Relaxed structures from a DFT study of interstitial O near the interface of SiO2 on Si3N4

They can include metastable forms and reference structures, such as a clean host or a free molecule. Learned potentials proposed many of the starting structures, and made any amorphous part.

A periodic cell (H11N81O76Si97), relaxed in r2SCAN:
265
Lattice="11.3 0 0 0 11.3 0 0.0291 0.0511 25.4063" pbc="T T T"
O 6.306 10.121 0.132
Si 6.879 8.601 0.231
N 1.793 6.426 0.322
Si 3.223 9.706 0.303
O 10.51 10.561 0.313
O 9.006 5.866 0.4
N 10.722 7.839 0.421
Si 9.643 2.227 0.683
O 4.994 5.904 0.793
N 4.193 8.337 0.801
O 11.102 2.914 0.92
N 1.683 9.239 0.866
Si 1.167 1.978 1.073
Si 6.126 4.785 1.091
N 3.783 11.124 1.085
N 8.318 3.078 1.288
Si 3.489 3.799 1.336
Si 5.517 10.893 1.278
Si 10.02 6.602 1.419
N 6.275 1.02 1.617
O 2.564 2.512 1.694
N 5.098 3.494 1.738
N 9.268 0.842 1.821
N 6.64 7.946 1.819
Si 10.624 11.099 1.879
N 11.214 5.489 2.003
Si 1.537 6.107 1.953
Si 7.785 1.576 2.072
N 0.678 0.855 2.23
N 2.726 4.942 2.334
N 7.114 5.268 2.437
Si 5.039 8.392 2.362
Si 1.312 9.172 2.566
Si 5.531 2.135 2.731
Si 8.045 3.878 2.795
N 10.987 9.743 2.848
N 5.213 10.031 2.794
N 9.159 7.102 2.903
H 10.277 9.021 2.933
Si 3.766 10.998 2.884
Si 7.404 6.913 2.953
N 1.488 7.523 3.059
N 7.09 2.528 3.41
Si 10.985 4.609 3.46
H 3.637 6.858 3.461
N 2.388 10.164 3.508
N 4.317 1.244 3.639
N 0.88 3.416 3.745
N 9.493 3.845 3.736
N 4.41 7.467 3.678
Si 0.706 1.685 3.833
Si 2.387 4.23 3.85
H 9.722 1.873 4.088
N 10.456 1.28 4.44
Si 9.665 6.72 4.543
N 11.168 5.994 4.643
N 6.831 7.379 4.579
N 2.421 5.659 4.727
Si 1.351 6.913 4.713
N 1.962 1.133 4.9
N 3.441 3.516 4.993
Si 3.528 1.852 5.105
N 8.445 5.556 5.121
Si 1.892 10.707 5.09
H 7.413 2.454 5.198
Si 5.246 7.205 5.154
Si 9.028 4.016 5.451
N 0.323 10.409 5.662
Si 10.274 0.308 5.771
Si 7.789 6.847 5.926
N 9.271 7.782 5.853
N 8.06 2.708 5.955
Si 3.313 4.984 5.959
N 4.871 5.665 6.021
N 1.857 7.703 6.197
N 3.074 10.145 6.234
H 10.872 4.976 6.346
N 8.911 10.685 6.269
H 5.554 10.674 6.419
N 5.067 8.275 6.549
N 10.189 4.285 6.634
N 4.178 1.535 6.685
Si 3.357 8.525 6.788
Si 9.294 9.09 6.896
Si 4.283 11.132 6.969
N 10.735 0.863 7.297
N 2.278 5.179 7.366
Si 5.793 5.278 7.438
N 7.007 6.559 7.404
Si 0.362 10.651 7.367
Si 7.465 2.494 7.545
N 6.062 3.551 7.648
Si 1.824 6.804 7.732
Si 7.979 10.904 7.749
N 7.697 9.167 7.751
N 6.795 0.877 7.916
Si 6.33 8.143 7.855
N 10.761 9.303 7.946
N 1.634 0.224 8.138
Si 4.674 2.559 8.084
Si 10.253 3.802 8.231
N 0.588 3.169 8.265
N 3.162 7.7 8.319
Si 0.529 1.506 8.396
N 8.925 2.728 8.495
Si 1.956 4.076 8.626
N 4.216 10.855 8.699
N 3.268 3.106 8.876
N 4.902 5.556 8.855
N 0.579 6.971 8.934
Si 5.662 0.387 9.237
N 8.879 11.182 9.187
Si 0.241 8.628 9.297
Si 4.292 7.032 9.442
Si 2.594 10.989 9.433
N 5.613 8.163 9.465
Si 9.398 1.485 9.583
N 10.213 4.871 9.571
H 5.27 4.998 9.618
N 5.098 1.876 9.711
N 1.694 9.571 9.868
N 11.08 1.292 9.957
H 9.352 4.866 10.098
N 1.697 4.847 10.157
Si 0.233 5.757 10.19
N 6.467 10.665 10.297
Si 3.57 2.323 10.415
N 2.409 1.025 10.663
Si 8.051 11.203 10.674
Si 5.857 9.161 10.844
N 10.892 8.723 10.883
N 8.424 1.609 10.972
N 3.853 6.522 11.036
H 8.778 7.089 11.01
Si 2.912 5.052 11.343
Si 0.639 0.906 11.362
Si 1.159 9.254 11.465
N 3.674 3.515 11.703
Si 9.953 7.575 11.746
N 11.14 6.279 11.817
O 7.033 8.775 11.933
N 4.457 9.206 11.914
N 8.699 10.795 12.236
Si 3.748 7.67 12.319
N 0.93 10.729 12.266
N 2.018 8.042 12.384
Si 9.063 1.216 12.489
N 10.769 1.654 12.58
O 2.202 5.447 12.763
O 5.632 4.784 12.931
Si 1.123 6.647 12.911
Si 7.422 9.985 12.996
N 6.071 11.111 13.03
Si 4.53 3.601 13.244
N 9.602 8.197 13.301
Si 4.598 10.283 13.316
H 10.171 9.017 13.491
O 3.262 11.187 13.512
O 5.373 2.293 13.636
O 8.013 1.686 13.665
N 4.634 7.085 13.766
Si 1.694 10.831 13.782
Si 5.999 6.004 13.933
O 7.448 6.792 13.914
Si 6.484 1.19 13.965
Si 0.098 1.983 14.112
O 1.137 3.215 14.176
O 0.796 6.922 14.487
Si 8.41 7.991 14.509
O 0.94 0.68 14.603
O 3.578 3.898 14.569
O 1.495 9.482 14.606
N 7.561 9.486 14.637
N 4.836 9.582 14.903
O 10.211 2.246 15.159
O 6.175 5.205 15.349
Si 4.482 7.955 15.26
Si 2.223 3.459 15.37
Si 1.483 8.086 15.403
O 6.381 0.564 15.477
Si 6.286 10.22 15.626
O 2.992 7.685 15.814
O 9.13 7.845 15.943
O 2.481 2.053 16.164
O 5.575 7.422 16.365
O 1.496 4.462 16.47
Si 6.332 6.015 16.74
Si 10.195 2.128 16.763
O 0.718 8.405 16.782
O 10.582 5.96 16.878
O 8.774 1.529 17.174
Si 9.318 6.893 17.23
O 6.22 9.955 17.232
O 1.905 10.792 17.159
Si 1.718 1.105 17.257
O 0.12 1.231 17.267
O 7.846 6.18 17.313
Si 0.19 4.754 17.438
O 10.418 3.549 17.456
O 5.538 5.159 17.823
Si 1.152 9.539 17.861
O 4.749 2.777 18.379
Si 8 1.765 18.565
O 7.34 3.245 18.571
O 9.677 7.618 18.639
Si 5.863 10.744 18.607
O 4.397 0.123 18.684
O 6.845 0.695 18.733
O 2.329 1.621 18.661
O 11.079 9.866 18.663
Si 5.866 3.889 18.754
O 2.371 8.992 18.849
O 0.586 5.019 18.978
Si 3.884 1.607 19.092
O 1.767 7.748 19.35
Si 10.034 8.942 19.508
O 9.051 1.479 19.752
O 8.601 9.632 19.793
O 6.055 9.806 19.922
O 5.811 4.493 20.244
O 3.868 6.367 20.37
Si 0.739 4.777 20.571
O 3.968 1.975 20.664
O 1.859 3.619 20.73
Si 2.507 7.174 20.711
Si 7.382 9.801 20.86
O 10.689 8.784 20.994
Si 4.907 5.425 21.196
O 1.353 6.149 21.214
Si 8.951 0.941 21.277
O 10.633 4.369 21.308
Si 3.158 3.071 21.528
O 7.658 11.268 21.543
O 10.256 0.056 21.627
O 2.881 8.352 21.755
O 4.043 4.337 22.039
O 7.272 8.62 21.971
O 8.91 2.328 22.115
O 5.857 6.367 22.071
Si 10.882 9.955 22.126
O 1.162 10.254 22.368
Si 10.023 3.44 22.522
O 2.644 2.288 22.819
Si 6.848 7.336 22.893
Si 2.203 9.174 22.968
O 11.267 2.568 23.056
O 8.153 6.465 23.319
O 10.16 9.426 23.473
Si 1.413 2.82 23.693
O 9.343 4.267 23.743
O 1.472 4.502 23.751
O 1.272 8.125 23.787
O 3.676 6.487 23.99
O 3.244 9.792 24.056
N 6.118 7.753 24.386
Si 8.35 5.323 24.467
Si 2.541 5.435 24.569
H 9.532 1.775 24.728
O 1.529 1.782 24.934
O 6.921 4.745 25.027
Si 4.702 7.133 25.119
Si 9.972 9.242 25.066
O 3.378 4.191 25.19
O 8.447 8.865 25.318
Si 1.079 7.956 25.376

A periodic cell (H11N81O76Si97), relaxed in r2SCAN:
265
Lattice="11.3 0 0 0 11.3 0 0.0291 0.0511 25.4063" pbc="T T T"
O 6.309 10.132 0.133
Si 6.889 8.616 0.242
N 1.804 6.433 0.323
Si 3.223 9.714 0.297
O 10.524 10.57 0.293
O 9.034 5.85 0.416
N 10.729 7.843 0.409
Si 9.642 2.243 0.674
O 5.004 5.909 0.791
N 4.197 8.347 0.803
O 11.098 2.934 0.923
N 1.685 9.241 0.862
Si 1.167 2.001 1.065
Si 6.144 4.793 1.08
N 3.782 11.132 1.081
N 8.314 3.087 1.283
Si 3.499 3.809 1.332
Si 5.516 10.902 1.277
Si 10.035 6.611 1.425
N 6.277 1.027 1.614
O 2.569 2.524 1.686
N 5.11 3.501 1.726
N 9.272 0.85 1.801
N 6.645 7.958 1.827
Si 10.63 11.108 1.859
N 11.228 5.499 2.01
Si 1.55 6.115 1.955
Si 7.789 1.582 2.065
N 0.681 0.867 2.216
N 2.739 4.949 2.336
N 7.121 5.276 2.434
Si 5.041 8.402 2.365
Si 1.313 9.176 2.561
Si 5.535 2.144 2.727
Si 8.05 3.884 2.794
N 10.988 9.753 2.835
N 5.212 10.042 2.794
N 9.166 7.109 2.907
H 10.275 9.037 2.929
Si 3.763 11.007 2.88
Si 7.408 6.92 2.956
N 1.492 7.53 3.063
N 7.095 2.533 3.408
Si 10.991 4.613 3.461
H 3.636 6.87 3.462
N 2.387 10.171 3.503
N 4.317 1.254 3.634
N 0.885 3.417 3.742
N 9.499 3.846 3.735
N 4.413 7.474 3.681
Si 0.708 1.686 3.827
Si 2.393 4.232 3.849
H 9.723 1.867 4.083
N 10.459 1.276 4.436
Si 9.666 6.719 4.548
N 11.169 5.994 4.649
N 6.832 7.378 4.584
N 2.422 5.661 4.729
Si 1.351 6.915 4.716
N 1.961 1.133 4.897
N 3.442 3.517 4.995
Si 3.528 1.853 5.104
N 8.445 5.553 5.122
Si 1.892 10.706 5.088
H 7.413 2.452 5.199
Si 5.246 7.205 5.157
Si 9.03 4.013 5.452
N 0.323 10.404 5.661
Si 10.273 0.304 5.769
Si 7.789 6.842 5.931
N 9.27 7.776 5.86
N 8.06 2.705 5.957
Si 3.31 4.984 5.962
N 4.869 5.664 6.025
N 1.854 7.7 6.203
N 3.071 10.141 6.234
N 8.91 10.68 6.271
H 10.869 4.975 6.355
H 5.55 10.671 6.419
N 10.185 4.282 6.641
N 5.064 8.273 6.555
N 4.174 1.531 6.686
Si 3.354 8.521 6.793
Si 9.291 9.085 6.9
Si 4.279 11.128 6.969
N 10.734 0.856 7.297
N 2.274 5.173 7.37
Si 5.79 5.273 7.442
N 7.004 6.554 7.408
Si 0.359 10.644 7.367
Si 7.463 2.489 7.547
N 6.059 3.545 7.651
Si 1.82 6.798 7.737
Si 7.976 10.899 7.749
N 7.693 9.162 7.753
N 6.791 0.872 7.918
Si 6.326 8.137 7.86
N 10.759 9.297 7.949
N 1.629 0.214 8.142
Si 4.67 2.553 8.087
Si 10.25 3.795 8.238
N 0.584 3.161 8.272
N 3.158 7.694 8.324
Si 0.524 1.498 8.4
N 8.921 2.719 8.5
Si 1.952 4.069 8.63
N 4.212 10.847 8.699
N 3.263 3.098 8.88
N 4.897 5.549 8.859
N 0.575 6.963 8.94
Si 5.657 0.378 9.239
N 8.873 11.173 9.19
Si 0.236 8.619 9.302
Si 4.287 7.024 9.448
Si 2.59 10.978 9.436
N 5.607 8.155 9.471
Si 9.392 1.475 9.59
N 10.21 4.863 9.578
H 5.266 4.989 9.621
N 5.093 1.867 9.713
N 1.689 9.56 9.875
N 11.075 1.28 9.961
H 9.349 4.858 10.105
N 1.694 4.838 10.163
Si 0.23 5.749 10.198
N 6.459 10.655 10.302
Si 3.564 2.312 10.419
N 2.405 1.012 10.669
Si 8.043 11.188 10.677
N 10.886 8.709 10.888
Si 5.847 9.151 10.851
N 8.415 1.594 10.978
N 3.846 6.513 11.043
H 8.774 7.074 11.015
Si 0.633 0.888 11.366
Si 2.907 5.041 11.352
Si 1.154 9.239 11.472
N 3.67 3.503 11.708
N 11.138 6.269 11.828
Si 9.948 7.562 11.753
O 7.019 8.758 11.941
N 4.445 9.197 11.922
N 8.685 10.777 12.24
Si 3.74 7.66 12.329
N 0.924 10.711 12.275
N 2.011 8.033 12.402
Si 9.054 1.195 12.493
N 10.757 1.63 12.58
O 2.199 5.436 12.775
O 5.623 4.771 12.944
Si 1.119 6.636 12.928
Si 7.407 9.968 13.004
N 6.057 11.094 13.039
Si 4.527 3.581 13.249
N 9.587 8.181 13.307
Si 4.583 10.271 13.328
H 10.157 8.999 13.502
O 3.239 11.164 13.535
O 5.376 2.276 13.632
O 8.011 1.66 13.678
N 4.623 7.074 13.777
Si 1.67 10.803 13.8
O 7.434 6.769 13.938
Si 6.478 1.17 13.974
Si 5.981 5.988 13.95
Si 0.088 1.955 14.109
O 1.172 3.147 14.139
O 0.792 6.908 14.507
Si 8.396 7.975 14.518
O 0.89 0.634 14.623
O 3.581 3.858 14.582
O 1.468 9.465 14.645
N 7.546 9.47 14.647
N 4.822 9.57 14.916
O 10.215 2.28 15.152
Si 4.471 7.944 15.271
Si 2.225 3.391 15.362
O 6.134 5.188 15.37
Si 1.475 8.067 15.436
O 6.368 0.547 15.487
Si 6.271 10.204 15.642
O 2.986 7.67 15.832
O 9.126 7.837 15.948
O 2.478 1.98 16.16
O 1.463 4.394 16.436
O 5.569 7.417 16.375
Si 10.179 2.117 16.752
Si 6.311 6.006 16.755
O 0.721 8.352 16.833
O 10.562 5.932 16.863
O 8.759 1.494 17.135
O 0.105 1.219 17.247
Si 9.302 6.869 17.223
Si 1.697 1.062 17.275
O 7.835 6.155 17.298
O 6.193 9.944 17.252
O 1.84 10.731 17.262
Si 0.172 4.721 17.411
O 10.389 3.527 17.477
O 5.534 5.176 17.871
Si 0.954 9.535 17.913
O 4.732 2.796 18.377
Si 7.988 1.744 18.525
O 7.34 3.229 18.504
O 10.804 9.956 18.518
O 4.355 0.145 18.64
O 9.642 7.598 18.637
Si 5.819 10.758 18.611
O 6.813 0.7 18.722
O 2.296 1.641 18.663
Si 5.879 3.877 18.756
O 0.621 5.019 18.924
Si 3.857 1.627 19.079
O 2.683 7.957 19.125
O 1.614 8.943 19.311
Si 9.897 8.974 19.463
O 9.045 1.452 19.705
O 8.451 9.609 19.754
O 5.955 9.879 19.976
O 5.898 4.418 20.273
O 4.003 6.289 20.434
Si 0.815 4.894 20.523
Si 2.719 7.241 20.626
O 3.958 1.976 20.652
O 1.961 3.77 20.74
O 10.591 8.847 20.931
Si 7.306 9.847 20.881
O 1.407 6.346 20.995
Si 8.96 0.979 21.251
O 10.726 4.478 21.305
Si 5.025 5.349 21.257
Si 3.199 3.092 21.537
O 7.662 11.31 21.541
O 10.256 0.093 21.637
O 2.969 8.366 21.766
O 8.951 2.409 22.021
O 7.221 8.664 21.993
O 4.163 4.271 22.11
O 5.975 6.298 22.119
Si 10.863 9.966 22.095
O 1.154 10.211 22.318
Si 10.059 3.515 22.469
O 2.623 2.293 22.789
Si 6.882 7.361 22.92
Si 2.214 9.163 22.947
O 11.271 2.617 23.03
O 8.223 6.558 23.366
O 10.164 9.424 23.453
Si 1.414 2.854 23.672
O 9.351 4.316 23.693
O 1.5 4.539 23.714
O 1.289 8.113 23.775
O 3.697 6.498 23.989
O 3.229 9.808 24.052
N 6.129 7.766 24.4
Si 8.38 5.36 24.463
Si 2.558 5.453 24.565
H 9.538 1.81 24.71
O 1.523 1.826 24.921
O 6.945 4.779 25.013
Si 4.714 7.144 25.124
Si 9.981 9.248 25.05
O 3.377 4.199 25.187
O 8.457 8.887 25.33
Si 1.087 7.959 25.366

A periodic cell (H11N81O76Si97, charge +2), relaxed in r2SCAN:
265
Lattice="11.3 0 0 0 11.3 0 0.0291 0.0511 25.4063" pbc="T T T"
O 6.311 10.108 0.126
Si 6.89 8.591 0.219
N 1.807 6.421 0.311
Si 3.224 9.693 0.285
O 10.523 10.554 0.306
O 8.997 5.858 0.416
N 10.731 7.836 0.424
Si 9.659 2.216 0.658
O 4.995 5.91 0.807
N 4.2 8.329 0.797
O 11.102 2.918 0.936
N 1.689 9.23 0.864
Si 1.169 1.98 1.068
Si 6.117 4.778 1.077
N 3.786 11.108 1.088
N 8.319 3.052 1.253
Si 3.492 3.792 1.328
Si 5.52 10.882 1.26
Si 10.034 6.594 1.403
N 6.27 1.008 1.607
O 2.562 2.513 1.707
N 5.1 3.487 1.741
N 9.282 0.834 1.838
N 6.652 7.944 1.83
Si 1.558 6.108 1.937
Si 10.638 11.085 1.859
Si 7.785 1.555 2.04
N 11.231 5.498 2
N 0.674 0.86 2.237
N 2.741 4.943 2.333
Si 5.041 8.374 2.347
N 7.115 5.247 2.435
Si 1.321 9.166 2.555
Si 5.536 2.128 2.722
Si 8.048 3.852 2.745
N 5.207 10.018 2.783
Si 7.42 6.886 2.921
N 9.167 7.066 2.928
H 10.287 9.014 2.904
N 10.995 9.739 2.852
Si 3.766 10.998 2.881
N 1.509 7.521 3.055
N 7.106 2.511 3.39
Si 10.995 4.62 3.441
H 3.687 6.809 3.446
N 2.392 10.163 3.506
N 4.324 1.236 3.64
N 9.482 3.882 3.704
N 4.442 7.439 3.679
H 9.692 1.537 3.837
Si 0.705 1.697 3.827
N 0.882 3.429 3.756
Si 2.397 4.232 3.842
N 10.453 1.33 4.464
Si 9.7 6.738 4.559
N 6.87 7.241 4.607
N 2.442 5.661 4.728
N 11.19 5.996 4.655
Si 1.376 6.917 4.698
N 1.955 1.139 4.903
N 3.441 3.51 4.997
Si 3.53 1.845 5.099
Si 1.893 10.711 5.076
H 7.403 2.403 5.177
Si 5.253 7.138 5.154
N 8.55 5.529 5.284
Si 9.049 3.906 5.396
N 0.328 10.4 5.662
Si 10.278 0.304 5.755
N 8.038 2.669 5.944
N 9.275 7.798 5.865
Si 3.308 4.968 5.962
N 4.871 5.645 6.047
Si 7.826 6.842 5.997
N 1.866 7.71 6.188
N 3.082 10.152 6.227
H 10.93 4.895 6.264
N 8.913 10.694 6.272
N 5.074 8.234 6.542
H 5.554 10.635 6.456
N 10.234 4.221 6.585
N 4.188 1.529 6.681
Si 3.353 8.536 6.768
Si 9.305 9.11 6.91
Si 4.282 11.133 6.983
N 10.747 0.879 7.268
N 2.267 5.188 7.362
N 7.008 6.557 7.446
Si 0.374 10.661 7.359
Si 7.444 2.491 7.539
Si 5.792 5.27 7.472
N 6.051 3.548 7.652
Si 1.819 6.819 7.722
N 7.703 9.173 7.756
Si 7.976 10.914 7.753
N 6.791 0.879 7.924
Si 6.345 8.143 7.895
N 10.759 9.328 7.953
N 1.631 0.239 8.141
Si 4.655 2.556 8.085
Si 10.214 3.835 8.24
N 0.546 3.202 8.254
N 3.172 7.714 8.309
Si 0.517 1.514 8.385
N 8.905 2.752 8.483
Si 1.95 4.101 8.631
N 4.207 10.86 8.707
N 3.237 3.099 8.864
N 4.887 5.559 8.871
N 0.581 6.99 8.921
N 8.88 11.212 9.188
Si 5.65 0.392 9.253
Si 0.24 8.643 9.302
Si 2.591 11.007 9.442
N 10.179 4.934 9.535
Si 4.291 7.04 9.462
N 5.61 8.171 9.478
Si 9.381 1.521 9.595
H 5.229 4.992 9.64
N 5.08 1.885 9.707
N 11.076 1.332 9.943
N 1.697 9.574 9.86
H 9.319 4.945 10.066
N 1.672 4.852 10.154
Si 0.221 5.787 10.186
N 6.471 10.669 10.289
Si 3.557 2.337 10.426
N 2.392 1.042 10.662
Si 8.045 11.219 10.691
N 10.892 8.736 10.88
Si 5.856 9.173 10.866
N 8.413 1.63 10.975
N 3.828 6.531 11.038
H 8.768 7.12 10.995
Si 0.627 0.926 11.377
Si 2.893 5.058 11.355
Si 1.161 9.261 11.473
N 3.66 3.528 11.699
N 11.126 6.303 11.802
Si 9.933 7.599 11.752
O 7.042 8.791 11.933
N 4.45 9.214 11.913
N 8.697 10.816 12.241
Si 3.744 7.678 12.334
N 0.932 10.742 12.254
N 2.01 8.044 12.375
Si 9.056 1.239 12.503
N 10.765 1.677 12.571
O 2.173 5.451 12.761
O 5.614 4.797 12.923
Si 1.106 6.658 12.918
Si 7.423 9.996 13.012
N 6.068 11.119 13.023
Si 4.521 3.613 13.257
N 9.586 8.214 13.301
Si 4.597 10.293 13.326
H 10.188 9.001 13.528
O 3.256 11.192 13.501
O 5.358 2.296 13.62
O 7.998 1.707 13.661
N 4.624 7.094 13.764
Si 1.69 10.84 13.788
Si 5.993 6.01 13.936
O 7.435 6.806 13.899
Si 6.47 1.2 13.969
Si 0.09 2 14.12
O 1.13 3.227 14.176
O 0.774 6.94 14.483
Si 8.398 7.992 14.52
O 0.925 0.687 14.589
O 3.564 3.91 14.566
O 1.485 9.481 14.585
N 7.553 9.493 14.645
N 4.834 9.585 14.903
O 10.191 2.242 15.15
O 6.171 5.209 15.344
Si 4.471 7.958 15.269
Si 2.214 3.465 15.382
Si 1.467 8.097 15.412
O 6.368 0.569 15.474
Si 6.28 10.227 15.644
O 2.977 7.691 15.805
O 9.132 7.844 15.938
O 2.474 2.051 16.154
O 5.57 7.422 16.358
O 1.49 4.468 16.473
Si 6.328 6.013 16.744
Si 10.181 2.13 16.762
O 0.702 8.424 16.78
O 10.585 5.97 16.882
O 8.765 1.522 17.175
Si 9.316 6.895 17.234
O 6.207 9.956 17.24
O 1.899 10.798 17.152
Si 1.712 1.111 17.261
O 0.115 1.24 17.252
O 7.843 6.185 17.305
O 10.404 3.556 17.441
Si 0.18 4.756 17.444
O 5.531 5.157 17.82
Si 1.145 9.552 17.867
O 4.743 2.775 18.37
Si 7.992 1.765 18.567
O 7.334 3.245 18.562
O 9.67 7.628 18.637
Si 5.852 10.745 18.622
O 4.385 0.12 18.688
O 6.837 0.693 18.738
O 2.322 1.631 18.661
Si 5.859 3.885 18.75
O 11.074 9.879 18.667
O 2.368 8.993 18.842
O 0.576 5.008 18.985
Si 3.878 1.609 19.091
O 1.765 7.746 19.339
Si 10.028 8.95 19.506
O 9.04 1.484 19.758
O 8.596 9.639 19.8
O 6.046 9.804 19.932
O 5.804 4.485 20.242
O 3.874 6.371 20.37
Si 0.736 4.775 20.577
O 3.968 1.977 20.662
O 1.847 3.612 20.747
Si 2.507 7.172 20.698
Si 7.376 9.804 20.864
O 10.69 8.789 20.991
Si 4.905 5.42 21.191
O 1.357 6.147 21.214
Si 8.938 0.944 21.28
O 10.631 4.373 21.327
Si 3.158 3.068 21.527
O 10.247 0.063 21.638
O 7.649 11.268 21.555
O 2.879 8.354 21.745
O 4.035 4.34 22.043
O 7.274 8.618 21.978
O 8.902 2.329 22.127
O 5.861 6.351 22.079
Si 10.877 9.961 22.116
O 1.155 10.262 22.378
Si 10.021 3.434 22.524
O 2.654 2.281 22.825
Si 6.857 7.326 22.878
Si 2.2 9.176 22.949
O 11.26 2.556 23.067
O 8.164 6.462 23.326
O 10.156 9.417 23.467
Si 1.413 2.805 23.68
O 9.352 4.25 23.77
O 1.47 4.489 23.76
O 1.275 8.124 23.78
O 3.686 6.479 23.984
O 3.246 9.784 24.05
N 6.133 7.736 24.39
Si 8.355 5.315 24.462
Si 2.55 5.422 24.55
H 9.566 1.724 24.721
O 1.53 1.777 24.939
O 6.922 4.742 25.031
Si 4.71 7.122 25.105
Si 9.979 9.236 25.051
O 3.393 4.188 25.188
Si 1.086 7.946 25.36
O 8.463 8.864 25.354
